Relaxed structures from a DFT study of C on In's site at the P core of the 30° Shockley partial in InP (F-43m)

They can include metastable forms and reference structures, such as a clean host or a free molecule. Learned potentials proposed many of the starting structures, and made any amorphous part.

The defect in the dipole's cell (CIn287P288, charge -1), relaxed in r2SCAN:
576
Lattice="22.3452 -20.4671 0.9988 21.172 20.4671 -0.9253 0 0 16.707" pbc="T T T"
P 13.006 9.765 -0.408
In 27.546 7.229 -0.255
P 27.519 9.789 -0.256
In 15.431 10.614 -0.275
In 29.912 10.67 -0.336
P 17.885 6.39 -0.232
P 25.14 6.377 -0.197
In 20.305 7.228 -0.192
P 20.287 9.784 -0.208
In 22.702 10.634 -0.202
P 15.471 13.179 -0.249
P 22.717 13.191 -0.161
In 17.895 14.035 -0.171
In 25.127 14.047 -0.193
In 25.208 3.819 -0.136
P 17.977 16.595 -0.077
P 25.175 16.603 -0.11
In 20.403 17.466 -0.055
In 22.909 0.413 0.031
P 20.5 -0.431 0.063
P 18.275 -3.821 0.238
In 20.682 -2.982 0.191
In 27.996 -2.982 0.236
In 15.666 0.503 0.168
P 13.148 -0.137 0.346
P 15.942 -7.21 0.376
P 30.533 -7.239 0.391
P 32.979 -3.747 0.368
In 11.177 -6.5 0.511
In 32.953 -6.329 0.482
P 11.203 -3.978 0.51
In 13.443 -2.788 0.463
P 8.746 -7.253 0.622
In 6.407 -3.008 0.749
In 35.421 -2.931 0.849
P 6.511 -0.444 0.867
In 4.153 0.457 1.006
P 42.978 -0.441 1.101
In 40.581 0.423 1.168
P 4.425 3.003 1.237
P 35.623 -0.398 1.279
In 6.87 3.845 1.265
P 10.354 -0.25 1.42
C 11.872 0.679 1.373
P 6.928 6.398 1.403
In 35.926 3.888 1.518
P 11.842 2.476 1.563
P 35.967 6.44 1.56
In 9.385 7.164 1.602
P 33.52 3.126 1.688
In 31.143 7.296 1.703
P 31.129 9.842 1.732
In 11.797 10.655 1.659
In 14.217 3.642 1.84
P 14.183 6.246 1.751
P 28.759 6.389 1.826
In 16.609 7.153 1.846
P 16.633 9.73 1.819
In 26.332 10.666 1.838
In 28.821 3.828 1.886
P 21.523 6.378 1.9
In 23.935 7.235 1.891
P 23.922 9.797 1.881
In 19.053 10.604 1.878
P 19.092 13.17 1.918
P 26.362 13.233 1.875
In 21.509 14.037 1.934
P 31.263 -0.457 1.976
P 19.166 2.971 1.952
P 26.421 2.969 1.955
In 21.579 3.819 1.969
P 21.585 16.598 2.027
In 24.002 17.467 1.999
P 24.16 -0.441 2.112
In 19.277 0.418 2.147
In 26.563 0.413 2.071
In 21.943 -16.62 2.249
P 16.868 -0.418 2.236
P 19.535 -17.483 2.299
P 22.007 -14.061 2.337
In 24.424 -13.211 2.337
In 21.988 -6.39 2.35
P 21.92 -3.835 2.278
In 17.056 -2.97 2.324
In 24.332 -2.992 2.277
In 33.509 0.658 2.33
In 17.197 -13.185 2.401
P 24.445 -10.651 2.375
P 17.197 -10.63 2.434
In 19.605 -9.787 2.385
In 26.867 -9.808 2.414
P 19.577 -7.232 2.376
P 26.856 -7.248 2.388
P 29.233 -3.844 2.358
In 31.653 -2.955 2.392
In 29.281 -6.403 2.459
In 14.735 -6.349 2.468
P 14.661 -3.799 2.481
In 10.155 -2.81 2.502
P 31.735 -10.716 2.555
In 12.371 -9.798 2.572
P 12.352 -7.25 2.619
P 34.167 -7.232 2.597
In 7.597 -6.332 2.719
In 7.988 0.514 2.73
In 36.601 -6.409 2.825
P 7.72 -3.759 2.769
P 36.665 -3.847 2.918
In 39.113 -3.012 3.016
P 3.011 -0.438 3.091
P 39.377 -0.461 3.236
In 0.617 0.435 3.155
In 36.984 0.372 3.35
P 8.154 2.984 3.352
P 37.099 2.958 3.571
In 10.684 3.506 3.682
P 10.619 6.157 3.665
In 34.77 7.275 3.665
In 32.376 3.987 3.804
P 32.341 6.516 3.794
In 12.99 7.162 3.813
P 13.005 9.746 3.759
In 29.923 10.676 3.829
P 17.867 6.344 3.943
In 27.551 7.243 3.914
P 27.525 9.8 3.917
In 15.426 10.612 3.894
P 15.458 13.181 3.923
P 15.496 2.893 3.968
P 30.031 2.967 3.961
In 17.907 3.779 4.022
In 25.208 3.822 4.035
P 25.147 6.381 3.975
In 20.286 7.208 3.979
P 20.284 9.77 3.964
In 22.7 10.634 3.969
P 22.732 13.196 4.008
In 17.883 14.032 4.005
In 25.146 14.067 3.971
In 30.117 0.386 4.103
P 22.805 2.969 4.061
P 17.954 16.592 4.109
P 25.239 16.63 4.051
In 20.377 17.462 4.12
P 27.726 -0.453 4.196
P 20.554 -0.437 4.21
In 22.949 0.416 4.189
P 23.141 -17.473 4.334
In 25.565 -16.614 4.333
P 13.075 -0.509 4.262
In 15.475 0.325 4.293
In 18.319 -16.627 4.396
P 25.631 -14.056 4.429
In 20.795 -13.207 4.431
P 23.203 -7.241 4.446
P 18.3 -3.833 4.4
P 25.559 -3.845 4.384
In 20.7 -2.988 4.359
In 27.98 -2.997 4.419
P 18.386 -14.063 4.476
In 28.058 -13.212 4.486
P 20.808 -10.646 4.471
P 28.092 -10.649 4.512
In 15.995 -9.786 4.533
In 23.223 -9.799 4.46
P 15.963 -7.236 4.531
In 18.366 -6.384 4.468
In 25.623 -6.401 4.465
P 32.992 -3.736 4.541
P 13.597 -10.65 4.624
In 30.528 -9.815 4.619
P 30.536 -7.237 4.565
In 13.528 -2.933 4.638
In 11.115 -6.324 4.677
In 32.955 -6.323 4.655
P 11.095 -3.75 4.71
P 8.739 -7.239 4.797
In 6.492 -2.959 4.874
P 6.823 -0.401 4.933
In 35.46 -2.975 5.018
In 4.356 0.427 5.114
In 33.592 0.65 5.13
P 42.897 -0.443 5.279
In 40.505 0.429 5.367
P 4.461 2.984 5.401
P 35.841 -0.474 5.482
In 6.899 3.819 5.453
P 6.942 6.379 5.565
In 35.95 3.895 5.676
P 35.974 6.444 5.741
In 9.402 7.131 5.72
In 11.797 10.65 5.823
P 11.863 2.795 5.924
P 33.562 3.102 5.861
P 14.227 6.336 5.932
In 31.134 7.301 5.899
P 31.122 9.844 5.91
In 14.259 3.764 6.015
In 28.808 3.83 6.028
P 28.751 6.391 5.996
In 16.649 7.199 6.018
P 16.65 9.765 5.99
In 19.07 10.62 6.05
In 26.309 10.626 6.014
P 19.176 2.965 6.121
P 26.411 2.968 6.128
In 21.584 3.814 6.14
P 21.517 6.371 6.072
In 23.928 7.219 6.062
P 23.9 9.776 6.055
P 19.103 13.181 6.086
P 26.304 13.18 6.056
In 21.519 14.045 6.099
In 24.01 17.483 6.142
P 31.465 -0.384 6.18
P 21.595 16.605 6.185
P 16.949 -0.449 6.297
P 24.135 -0.445 6.303
In 19.333 0.413 6.279
In 26.527 0.413 6.27
In 21.927 -16.614 6.426
P 19.515 -17.477 6.476
P 21.998 -14.055 6.515
In 24.415 -13.198 6.514
In 21.985 -6.39 6.532
P 21.915 -3.835 6.462
P 29.257 -3.82 6.53
In 17.109 -2.989 6.501
In 24.328 -2.994 6.458
In 12.208 0.269 6.505
In 17.203 -13.185 6.578
P 17.196 -10.631 6.62
P 24.442 -10.639 6.551
In 19.605 -9.788 6.566
In 26.867 -9.797 6.59
P 19.574 -7.233 6.56
P 26.862 -7.235 6.564
In 14.765 -6.443 6.646
In 29.291 -6.385 6.631
P 14.748 -3.909 6.635
In 31.681 -2.91 6.567
P 31.743 -10.74 6.707
In 12.37 -9.82 6.707
P 12.356 -7.276 6.702
P 34.164 -7.236 6.769
In 7.532 -6.433 6.903
In 9.945 -3.09 6.917
In 36.598 -6.414 7.01
P 7.538 -3.89 6.985
P 36.651 -3.853 7.123
In 39.091 -2.998 7.202
P 3.033 -0.421 7.163
In 7.726 0.433 7.2
In 0.632 0.435 7.264
P 39.316 -0.443 7.455
In 36.923 0.453 7.602
P 8.099 2.96 7.562
P 9.973 -0.625 7.746
P 37.098 3.01 7.762
In 34.757 7.279 7.843
In 10.577 3.716 7.894
P 10.583 6.301 7.876
P 13.009 9.78 7.937
In 32.36 3.901 7.952
P 32.347 6.455 7.96
In 12.999 7.203 7.993
In 29.905 10.647 8.011
P 15.553 2.959 8.133
P 29.993 2.997 8.127
P 17.891 6.38 8.12
In 27.544 7.218 8.095
P 20.284 9.779 8.143
P 27.511 9.775 8.095
In 15.436 10.624 8.07
In 22.697 10.628 8.148
P 15.472 13.187 8.099
In 30.168 0.448 8.211
P 22.802 2.966 8.241
In 17.958 3.825 8.194
In 25.208 3.816 8.216
P 25.137 6.372 8.153
In 20.308 7.222 8.157
P 22.703 13.185 8.188
In 17.897 14.039 8.176
In 25.11 14.039 8.151
P 25.14 16.594 8.233
P 27.771 -0.437 8.347
P 17.975 16.599 8.271
In 20.4 17.469 8.288
P 20.527 -0.433 8.406
In 15.865 0.422 8.414
In 22.929 0.412 8.383
P 23.145 -17.474 8.496
In 25.569 -16.615 8.486
In 20.703 -2.984 8.548
P 13.539 -0.503 8.539
In 18.328 -16.611 8.583
P 25.637 -14.056 8.59
In 20.795 -13.199 8.613
In 28.069 -13.22 8.649
In 23.225 -9.792 8.64
P 23.206 -7.234 8.626
In 25.627 -6.392 8.641
P 18.305 -3.838 8.602
P 25.567 -3.835 8.562
In 27.991 -2.983 8.589
P 18.386 -14.049 8.662
P 28.094 -10.655 8.681
P 20.81 -10.639 8.653
In 15.986 -9.807 8.727
P 15.962 -7.259 8.742
P 30.535 -7.245 8.733
In 18.362 -6.391 8.655
P 32.979 -3.746 8.718
In 13.564 -3.046 8.711
P 13.571 -10.633 8.803
In 30.53 -9.826 8.774
In 11.181 -6.566 8.845
In 32.953 -6.329 8.828
P 11.233 -4.055 8.855
P 8.738 -7.28 8.971
In 6.359 -3 9.078
In 35.422 -2.931 9.2
P 6.407 -0.437 9.192
In 4.076 0.469 9.33
P 42.972 -0.438 9.439
In 40.576 0.424 9.514
P 35.625 -0.396 9.634
P 4.41 3.006 9.587
In 6.865 3.832 9.635
P 6.923 6.391 9.756
In 35.925 3.89 9.874
P 35.965 6.442 9.919
In 9.364 7.206 9.931
P 9.981 -0.644 9.988
P 11.89 2.927 10.038
P 33.519 3.128 10.043
In 11.8 10.671 10.005
P 14.244 6.379 10.104
In 31.141 7.286 10.056
P 31.126 9.831 10.083
In 14.301 3.819 10.179
In 28.819 3.822 10.24
P 28.756 6.383 10.179
In 16.666 7.225 10.196
In 23.932 7.221 10.244
P 16.655 9.784 10.172
P 23.903 9.778 10.234
In 19.075 10.63 10.23
In 26.311 10.627 10.191
P 26.307 13.183 10.226
P 31.264 -0.455 10.331
P 19.179 2.973 10.307
P 26.419 2.966 10.309
In 21.588 3.82 10.32
P 21.521 6.376 10.254
P 19.096 13.19 10.27
In 21.511 14.044 10.286
In 23.982 17.469 10.345
In 26.558 0.41 10.431
P 21.571 16.603 10.377
P 24.151 -0.439 10.482
In 12.239 0.423 10.485
In 19.348 0.423 10.507
P 19.53 -17.481 10.649
In 21.937 -16.617 10.596
P 21.919 -3.831 10.649
In 24.333 -2.99 10.638
P 16.955 -0.428 10.574
P 22.006 -14.058 10.688
In 24.423 -13.208 10.686
P 24.445 -10.648 10.725
In 19.602 -9.785 10.748
P 19.573 -7.229 10.748
P 26.856 -7.245 10.738
In 21.986 -6.387 10.713
P 29.233 -3.845 10.708
In 17.102 -2.98 10.689
In 31.654 -2.955 10.744
In 33.511 0.66 10.685
In 17.195 -13.182 10.768
P 17.192 -10.626 10.818
In 26.868 -9.804 10.762
In 14.755 -6.412 10.837
In 29.284 -6.405 10.804
P 14.718 -3.862 10.825
In 9.972 -3.105 10.832
P 31.731 -10.685 10.896
In 12.373 -9.823 10.925
P 34.169 -7.219 10.947
P 12.358 -7.278 10.969
In 7.536 -6.432 11.066
P 7.563 -3.883 11.121
In 7.833 0.429 11.129
In 36.605 -6.4 11.176
P 36.669 -3.84 11.27
In 39.118 -3.008 11.369
P 2.976 -0.437 11.435
In 0.59 0.436 11.504
P 39.384 -0.458 11.591
In 36.989 0.372 11.704
P 8.133 2.933 11.705
P 37.1 2.959 11.925
P 10.579 6.327 12.046
In 34.771 7.281 12.026
In 10.589 3.746 12.052
P 13.008 9.792 12.115
In 32.377 3.99 12.16
P 32.341 6.52 12.151
In 12.998 7.217 12.169
In 29.924 10.658 12.185
P 15.52 2.972 12.312
P 30.032 2.968 12.317
P 17.886 6.375 12.298
P 25.145 6.376 12.331
In 20.304 7.221 12.337
In 27.55 7.235 12.27
P 20.287 9.78 12.32
P 27.522 9.791 12.271
In 15.434 10.637 12.25
In 22.701 10.633 12.326
P 15.463 13.202 12.279
In 25.129 14.052 12.329
P 22.805 2.968 12.418
In 17.942 3.817 12.376
In 25.208 3.818 12.391
P 22.719 13.193 12.364
In 17.889 14.043 12.363
P 25.194 16.613 12.406
In 30.119 0.387 12.459
P 17.958 16.601 12.466
In 20.382 17.466 12.481
P 27.727 -0.455 12.553
P 20.533 -0.428 12.616
In 15.659 0.429 12.613
In 22.938 0.415 12.566
P 23.128 -17.472 12.682
In 25.547 -16.609 12.678
P 25.562 -3.845 12.742
In 20.699 -2.98 12.732
P 13.24 -0.449 12.678
In 18.32 -16.628 12.751
P 18.389 -14.064 12.836
P 25.629 -14.051 12.778
In 20.798 -13.208 12.786
In 28.056 -13.206 12.836
P 20.812 -10.647 12.829
In 23.228 -9.8 12.815
P 23.207 -7.241 12.803
In 18.359 -6.374 12.839
In 25.627 -6.401 12.819
P 18.292 -3.818 12.793
In 27.984 -2.999 12.774
P 28.092 -10.643 12.862
In 15.987 -9.759 12.917
P 15.947 -7.198 12.948
P 30.537 -7.226 12.916
P 32.995 -3.733 12.895
In 13.479 -2.991 12.88
P 13.595 -10.641 12.992
In 30.524 -9.801 12.97
In 11.117 -6.365 13.027
In 32.959 -6.318 13.01
P 11.064 -3.786 13.035
P 8.733 -7.258 13.145
In 6.436 -2.997 13.247
P 6.719 -0.437 13.309
In 35.464 -2.973 13.372
In 4.288 0.431 13.47
In 33.596 0.652 13.484
P 42.907 -0.441 13.65
In 40.512 0.425 13.728
P 4.435 2.985 13.747
P 35.845 -0.473 13.837
In 6.873 3.82 13.783
P 6.929 6.382 13.917
In 35.953 3.897 14.032
P 35.976 6.447 14.099
In 9.366 7.196 14.12
P 11.82 2.917 14.206
P 33.565 3.105 14.215
In 11.798 10.662 14.19
P 14.226 6.371 14.281
In 31.138 7.311 14.257
P 16.652 9.779 14.346
P 31.129 9.856 14.271
In 14.244 3.807 14.355
In 28.81 3.835 14.384
P 21.518 6.372 14.432
P 28.755 6.396 14.354
In 16.653 7.216 14.371
In 23.93 7.218 14.419
P 23.902 9.776 14.412
In 19.074 10.627 14.406
In 26.31 10.624 14.369
P 19.105 13.188 14.444
P 26.304 13.178 14.41
P 31.47 -0.383 14.534
P 19.173 2.974 14.481
P 26.413 2.97 14.485
In 21.586 3.814 14.497
In 21.522 14.048 14.461
P 21.598 16.607 14.548
In 24.015 17.481 14.516
In 26.528 0.414 14.628
P 24.135 -0.445 14.668
In 19.266 0.423 14.677
P 19.517 -17.482 14.83
In 21.927 -16.618 14.782
P 21.917 -3.836 14.825
In 24.33 -2.995 14.816
P 16.835 -0.401 14.754
In 12.083 0.426 14.783
P 22.003 -14.059 14.869
In 17.204 -13.18 14.935
In 24.418 -13.201 14.869
P 24.448 -10.642 14.904
In 19.609 -9.785 14.923
In 26.871 -9.796 14.945
P 19.576 -7.23 14.92
P 26.868 -7.235 14.918
In 21.988 -6.391 14.888
P 29.262 -3.82 14.885
In 17.055 -2.952 14.863
In 31.685 -2.909 14.922
P 17.199 -10.625 14.984
In 29.295 -6.385 14.988
In 14.722 -6.3 15.034
P 14.634 -3.718 15.04
P 31.73 -10.692 15.078
In 12.374 -9.792 15.072
P 12.351 -7.24 15.079
P 34.166 -7.227 15.129
In 9.929 -3.083 15.24
In 7.533 -6.444 15.253
P 7.534 -3.902 15.333
In 36.6 -6.409 15.371
P 36.654 -3.849 15.481
In 7.689 0.464 15.515
In 39.095 -2.997 15.561
P 3.053 -0.424 15.558
In 0.647 0.431 15.641
P 39.321 -0.444 15.815
P 9.946 -0.598 15.895
P 8.077 2.973 15.887
In 36.927 0.451 15.958
P 37.101 3.008 16.115
P 10.57 6.289 16.23
In 34.759 7.291 16.198
In 10.564 3.692 16.277
In 32.363 3.907 16.306
P 32.351 6.462 16.316
In 12.984 7.184 16.36
P 15.542 3.015 16.468
P 29.997 3.001 16.481
In 30.174 0.452 16.563
P 22.801 2.968 16.599
In 17.959 3.84 16.551
P 27.779 -0.436 16.698
In 25.569 -16.619 16.846
P 23.146 -17.477 16.853
In 18.332 -16.617 16.937
P 25.635 -14.06 16.949
P 25.574 -3.838 16.914
P 18.392 -14.056 17.011
In 20.8 -13.203 16.966
In 28.064 -13.22 17.006
P 28.093 -10.655 17.039
P 20.818 -10.645 17.003
In 23.232 -9.797 16.993
P 23.214 -7.239 16.977
In 18.353 -6.375 17.004
In 25.633 -6.395 16.995
In 15.976 -9.768 17.071
P 13.571 -10.619 17.162
In 30.526 -9.817 17.154
